Relaxed surfaces of SiVAlWFe2Mn2 (P-4m2)

Miller indices refer to the conventional cell with roughly a = 4.0 Å, c = 5.7 Å. A slab's termination, or an adsorbate's site, needn't be the most stable one. Unless it was free, the lattice is the bulk crystal's, which may come from another functional.

A (100) slab (3 Al, 6 Fe, 6 Mn, 3 Si, 3 V and 3 W atoms), relaxed in r2SCAN with the first 8 atoms held:
24
Lattice="4.0334 0 0 0 5.7063 0 0 0 24.8234" pbc="T T F"
V 2.017 0 11.403
Mn 0 1.377 11.403
Al 2.017 2.853 11.403
Fe 0 4.315 11.403
Si 0 0 13.42
Fe 2.017 1.392 13.42
W 0 2.853 13.42
Mn 2.017 4.329 13.42
Al 2.017 2.873 7.21
Mn 0 1.392 7.441
Fe 0 4.318 7.486
V 2.017 5.684 7.488
W 0 2.85 9.336
Si 0 0.009 9.402
Fe 2.017 1.386 9.38
Mn 2.017 4.333 9.388
V 2.017 0.004 15.449
Mn 0 1.407 15.456
Al 2.017 2.863 15.452
Fe 0 4.297 15.461
Fe 2.017 1.338 17.377
W 0 2.834 17.445
Mn 2.017 4.388 17.412
Si 0 0.015 17.484

A (112) slab (6 Al, 12 Fe, 12 Mn, 6 Si, 6 V and 6 W atoms), relaxed in r2SCAN:
48
Lattice="5.704 0 0 0 8.0683 0 0 0 24.8952" pbc="T T F"
Al 2.845 2.018 7.212
W 0.018 2.032 7.447
Si 2.823 6.041 7.409
Mn 4.234 7.994 7.416
Fe 1.466 4.078 7.538
Mn 4.231 4.097 7.5
V 0.043 6.02 7.475
Fe 1.459 8.015 7.462
W 2.855 0.012 9.393
Al 5.697 0.004 9.419
Fe 4.286 2.045 9.408
Mn 1.416 2.051 9.421
V 2.854 4.027 9.393
Si 5.692 4.037 9.421
Mn 1.405 6.023 9.408
Fe 4.295 6.027 9.408
V 0.002 2.018 11.435
Si 2.852 2.017 11.445
Fe 1.424 4.002 11.41
Mn 4.285 3.993 11.406
W 0 6.055 11.449
Al 2.854 6.055 11.444
Fe 1.428 0.033 11.469
Mn 4.279 0.042 11.48
Mn 1.427 1.981 13.415
Fe 4.28 1.99 13.426
W 2.852 4.036 13.446
Si 0 0.006 13.451
V 2.854 0.005 13.46
Al 0.002 4.036 13.452
Mn 1.433 6.098 13.489
Fe 4.276 6.089 13.485
W 0.003 2.011 15.502
Al 2.845 2.019 15.476
Fe 1.443 4.064 15.487
Mn 4.257 4.068 15.487
V 0.002 6.064 15.502
Si 2.84 6.054 15.474
Fe 1.434 8.046 15.487
Mn 4.268 8.04 15.474
Fe 4.311 2.076 17.433
V 2.895 4.071 17.42
Mn 1.379 5.994 17.395
Fe 4.318 6.013 17.357
W 2.87 8.059 17.448
Mn 1.382 2.097 17.479
Si 5.675 4.05 17.486
Al 5.698 0.004 17.683

A (101) slab (4 Al, 8 Fe, 8 Mn, 4 Si, 4 V and 4 W atoms), relaxed in r2SCAN with the first 12 atoms held:
32
Lattice="4.0334 0 0 0 6.9878 0 0 0 27.1197" pbc="T T F"
Si 0 2.332 11.516
Al 2.017 5.826 11.516
Fe 2.017 3.468 12.319
Fe 0 0.031 12.359
V 2.017 1.168 13.162
W 0 4.662 13.162
Mn 0 2.292 13.957
Mn 2.017 5.867 14.014
Si 0 0.004 14.809
Al 2.017 3.498 14.809
Fe 2.017 1.14 15.613
Fe 0 4.691 15.653
Mn 0 6.76 7.521
Mn 2.017 3.699 7.639
Al 2.017 1.191 8.168
Si 0 4.612 8.366
Fe 2.017 5.776 8.997
Fe 0 2.365 9.067
W 0 0.014 9.811
V 2.017 3.472 9.848
Mn 2.017 1.208 10.731
Mn 0 4.62 10.713
W 0 2.328 16.439
V 2.017 5.834 16.424
Mn 2.017 3.539 17.321
Mn 0 6.955 17.303
Al 2.017 1.18 18.226
Si 0 4.652 18.214
Fe 2.017 5.8 18.821
Fe 0 2.363 18.851
V 2.017 3.542 19.542
W 0 6.966 19.589

A (111) slab (10 Al, 20 Fe, 20 Mn, 10 Si, 10 V and 10 W atoms), relaxed in r2SCAN:
80
Lattice="5.704 0 0 0 12.7586 0 0 0 27.4956" pbc="T T F"
V 2.844 12.618 7.517
Si 0.001 12.72 7.542
Mn 1.451 10.967 8.107
Fe 4.259 10.952 8.146
Fe 1.551 4.605 8.281
Mn 4.092 4.767 8.251
Al 2.87 2.59 8.523
Al 5.7 8.892 8.451
W 0.019 2.708 8.591
W 2.873 8.908 8.67
Mn 1.384 6.867 9.19
Fe 1.448 0.67 9.281
Mn 4.259 0.671 9.251
Fe 4.3 6.926 9.251
V 0.003 11.478 9.926
V 2.85 5.081 10.034
Si 5.69 5.086 9.997
Si 2.856 11.507 9.96
Fe 1.437 9.586 10.526
Mn 4.273 9.592 10.54
Mn 1.397 3.206 10.574
Fe 4.294 3.213 10.57
W 0.002 7.648 11.116
W 2.851 1.303 11.192
Al 5.701 1.274 11.201
Al 2.849 7.633 11.162
Mn 1.432 12.078 11.818
Fe 4.28 12.089 11.818
Fe 1.418 5.702 11.858
Mn 4.295 5.697 11.858
V 0.004 3.824 12.5
Si 2.855 3.825 12.519
Si 0.003 10.203 12.462
V 2.855 10.198 12.452
Fe 1.426 1.948 13.139
Mn 4.28 1.959 13.144
Mn 1.426 8.336 13.103
Fe 4.286 8.327 13.097
W 0.002 0.002 13.748
Al 2.854 0.002 13.748
Al 0.004 6.381 13.748
W 2.855 6.381 13.748
Mn 1.426 4.426 14.392
Fe 4.286 4.436 14.399
Fe 1.426 10.815 14.357
Mn 4.28 10.804 14.352
Si 0.003 2.56 15.034
V 2.855 2.565 15.044
V 0.004 8.938 14.996
Si 2.855 8.938 14.977
Fe 1.418 7.06 15.637
Mn 4.295 7.065 15.637
Mn 1.432 0.685 15.678
Fe 4.28 0.673 15.678
Al 2.849 5.13 16.334
W 2.851 11.459 16.304
Al 5.701 11.489 16.295
W 0.002 5.115 16.38
Fe 4.294 9.549 16.926
Mn 1.397 9.557 16.922
Fe 1.437 3.177 16.969
Mn 4.273 3.171 16.955
Si 2.856 1.256 17.536
V 2.85 7.682 17.462
Si 5.69 7.677 17.499
V 0.003 1.284 17.57
Fe 4.3 5.836 18.244
Fe 1.448 12.093 18.215
Mn 4.259 12.092 18.244
Mn 1.384 5.896 18.306
W 2.873 3.854 18.826
W 0.019 10.055 18.905
Al 5.7 3.871 19.044
Al 2.87 10.172 18.973
Mn 4.092 7.996 19.245
Fe 1.551 8.158 19.215
Fe 4.259 1.811 19.349
Mn 1.451 1.795 19.388
Si 0.001 0.043 19.953
V 2.844 0.145 19.979

A (113) slab (14 Al, 28 Fe, 28 Mn, 14 Si, 14 V and 14 W atoms), relaxed in r2SCAN:
112
Lattice="5.704 0 0 0 20.5687 0 0 0 25.8171" pbc="T T F"
V 2.834 0.117 7.486
Si 5.698 0.064 7.505
Mn 1.439 1.878 7.796
Fe 4.263 1.899 7.839
Mn 4.284 12.295 7.827
Fe 1.423 12.399 7.875
Al 5.7 3.986 7.987
Al 2.86 14.33 7.986
W 2.877 3.986 8.232
W 0.012 14.249 8.182
Fe 4.312 5.933 8.71
Mn 1.393 5.968 8.668
Fe 1.451 16.252 8.702
Mn 4.255 16.254 8.67
Si 5.674 7.875 8.949
V 0.015 18.13 8.923
V 2.895 7.861 9.014
Si 2.844 18.159 8.976
Mn 1.37 9.809 9.268
Fe 4.303 9.807 9.338
Fe 1.458 20.14 9.33
Mn 4.245 20.12 9.298
W 2.862 11.83 9.638
Al 5.702 11.851 9.732
W 0 1.615 9.765
Al 2.854 1.586 9.801
Mn 1.416 13.876 10.149
Fe 4.284 13.877 10.139
Fe 1.435 3.591 10.151
Mn 4.278 3.594 10.166
V 0.003 5.531 10.525
V 2.848 15.803 10.503
Si 5.698 15.831 10.535
Si 2.842 5.535 10.556
Fe 1.442 7.496 10.901
Mn 4.258 7.493 10.907
Mn 1.402 17.799 10.891
Fe 4.296 17.799 10.896
W 0.004 9.496 11.278
Al 2.844 9.511 11.293
Al 5.699 19.798 11.338
W 2.849 19.774 11.354
Fe 1.43 11.496 11.741
Mn 4.273 11.505 11.75
Mn 1.426 1.22 11.787
Fe 4.281 1.213 11.773
V 0.003 13.449 12.074
Si 2.852 13.445 12.092
Si 0.002 3.172 12.155
V 2.855 3.173 12.151
Mn 1.434 5.109 12.486
Fe 4.277 5.115 12.495
Fe 1.421 15.408 12.475
Mn 4.283 15.399 12.468
Al 0.003 7.122 12.909
W 2.853 7.122 12.909
Al 2.851 17.406 12.909
W 5.701 17.406 12.909
Mn 1.434 9.135 13.331
Fe 4.277 9.129 13.322
Fe 1.421 19.405 13.342
Mn 4.283 19.414 13.349
V 0.003 0.795 13.743
Si 2.852 0.798 13.725
Si 0.002 11.072 13.662
V 2.855 11.071 13.666
Mn 1.426 13.024 14.03
Fe 4.281 13.03 14.044
Fe 1.43 2.748 14.076
Mn 4.273 2.739 14.067
W 0.004 4.748 14.539
Al 2.844 4.733 14.524
W 2.849 15.039 14.463
Al 5.699 15.014 14.479
Fe 1.442 6.748 14.916
Mn 4.258 6.751 14.911
Mn 1.402 17.013 14.926
Fe 4.296 17.014 14.921
V 0.003 8.713 15.292
Si 2.842 8.708 15.261
V 2.848 19.01 15.315
Si 5.698 18.981 15.282
Mn 1.416 0.367 15.668
Fe 4.284 0.367 15.678
Mn 4.278 10.65 15.651
Fe 1.435 10.653 15.666
Al 2.854 12.658 16.017
Al 5.702 2.392 16.085
W 0 12.629 16.052
W 2.862 2.414 16.18
Mn 1.37 4.435 16.549
Fe 4.303 4.437 16.479
Fe 1.458 14.673 16.487
Mn 4.245 14.692 16.519
V 2.895 6.383 16.803
Si 2.844 16.654 16.841
Si 5.674 6.369 16.868
V 0.015 16.683 16.894
Mn 1.393 8.276 17.149
Fe 4.312 8.311 17.107
Fe 1.451 18.561 17.115
Mn 4.255 18.559 17.147
W 2.877 10.258 17.585
W 0.012 20.564 17.636
Al 5.7 10.258 17.83
Al 2.86 20.482 17.831
Fe 1.423 1.845 17.942
Mn 4.284 1.949 17.99
Fe 4.263 12.345 17.978
Mn 1.439 12.366 18.021
V 2.834 14.127 18.331
Si 5.698 14.18 18.313
